Relaxed surfaces of TaGe (P213)

Miller indices refer to the conventional cell with roughly a = 5.1 Å. A slab's termination, or an adsorbate's site, needn't be the most stable one. Unless it was free, the lattice is the bulk crystal's, which may come from another functional.

A (110) slab with H added as an adsorbate (12 Ge, 1 H and 12 Ta atoms), relaxed in r2SCAN with the first 16 atoms held:
25
Lattice="5.1086 0 0 0 7.2247 0 0 0 25.3293" pbc="T T F"
Ge 1.846 1.029 6.072
Ge 3.062 3.19 6.819
Ta 4.369 0.862 7.02
Ta 0.493 3.516 7.743
Ta 3.147 5.549 8.006
Ge 0.547 6.128 8.391
Ta 2.086 1.037 8.786
Ge 4.664 1.77 9.463
Ge 2.121 3.634 9.804
Ta 4.629 4.438 10.453
Ge 3.097 6.521 10.587
Ta 0.606 7.186 11.262
Ta 3.16 1.845 11.567
Ge 0.542 2.51 12.242
Ta 2.074 4.592 12.377
Ge 4.675 5.397 13.025
Ge 2.087 0.016 13.405
Ta 4.605 0.775 14.055
Ge 3.113 2.891 14.378
Ta 0.603 3.484 14.869
Ta 3.104 5.459 15.06
Ta 1.699 1.026 15.827
Ge 0.543 5.855 15.976
H 1.128 2.709 16.542
Ge 4.221 0.515 16.758

A (110) slab with H added as an adsorbate (12 Ge, 1 H and 12 Ta atoms), relaxed in r2SCAN with the first 16 atoms held:
25
Lattice="5.1086 0 0 0 7.2247 0 0 0 25.3293" pbc="T T F"
Ge 1.846 1.029 6.072
Ge 3.062 3.19 6.819
Ta 4.369 0.862 7.02
Ta 0.493 3.516 7.743
Ta 3.147 5.549 8.006
Ge 0.547 6.128 8.391
Ta 2.086 1.037 8.786
Ge 4.664 1.77 9.463
Ge 2.121 3.634 9.804
Ta 4.629 4.438 10.453
Ge 3.097 6.521 10.587
Ta 0.606 7.186 11.262
Ta 3.16 1.845 11.567
Ge 0.542 2.51 12.242
Ta 2.074 4.592 12.377
Ge 4.675 5.397 13.025
Ge 2.118 0.034 13.392
Ta 4.649 0.779 14.132
Ge 3.114 2.878 14.56
Ta 0.622 3.556 14.733
Ta 3.112 5.494 15.097
H 0.286 1.885 15.586
Ta 1.836 0.848 15.865
Ge 0.562 5.772 16.022
Ge 4.238 0.336 16.917

A (110) slab with Cl added as an adsorbate (1 Cl, 12 Ge and 12 Ta atoms), relaxed in r2SCAN with the first 16 atoms held:
25
Lattice="5.1086 0 0 0 7.2247 0 0 0 25.3293" pbc="T T F"
Ge 1.846 1.029 6.072
Ge 3.062 3.19 6.819
Ta 4.369 0.862 7.02
Ta 0.493 3.516 7.743
Ta 3.147 5.549 8.006
Ge 0.547 6.128 8.391
Ta 2.086 1.037 8.786
Ge 4.664 1.77 9.463
Ge 2.121 3.634 9.804
Ta 4.629 4.438 10.453
Ge 3.097 6.521 10.587
Ta 0.606 7.186 11.262
Ta 3.16 1.845 11.567
Ge 0.542 2.51 12.242
Ta 2.074 4.592 12.377
Ge 4.675 5.397 13.025
Ge 2.084 0.024 13.401
Ta 4.604 0.779 14.098
Ge 3.117 2.886 14.374
Ta 0.605 3.506 14.866
Ta 3.102 5.462 15.043
Ta 1.722 0.991 15.864
Ge 0.539 5.874 15.897
Ge 4.118 0.293 16.788
Cl 1.133 2.886 17.294

A (110) slab (12 Ge and 12 Ta atoms), relaxed in r2SCAN with the first 16 atoms held:
24
Lattice="5.1086 0 0 0 7.2247 0 0 0 25.3293" pbc="T T F"
Ge 1.846 1.029 6.072
Ge 3.062 3.19 6.819
Ta 4.369 0.862 7.02
Ta 0.493 3.516 7.743
Ta 3.147 5.549 8.006
Ge 0.547 6.128 8.391
Ta 2.086 1.037 8.786
Ge 4.664 1.77 9.463
Ge 2.121 3.634 9.804
Ta 4.629 4.438 10.453
Ge 3.097 6.521 10.587
Ta 0.606 7.186 11.262
Ta 3.16 1.845 11.567
Ge 0.542 2.51 12.242
Ta 2.074 4.592 12.377
Ge 4.675 5.397 13.025
Ge 2.112 0.036 13.367
Ta 4.644 0.768 14.049
Ge 3.104 2.902 14.446
Ta 0.595 3.49 14.823
Ta 3.051 5.516 15.087
Ta 1.811 0.944 15.81
Ge 0.511 5.839 16.022
Ge 4.397 0.784 16.756
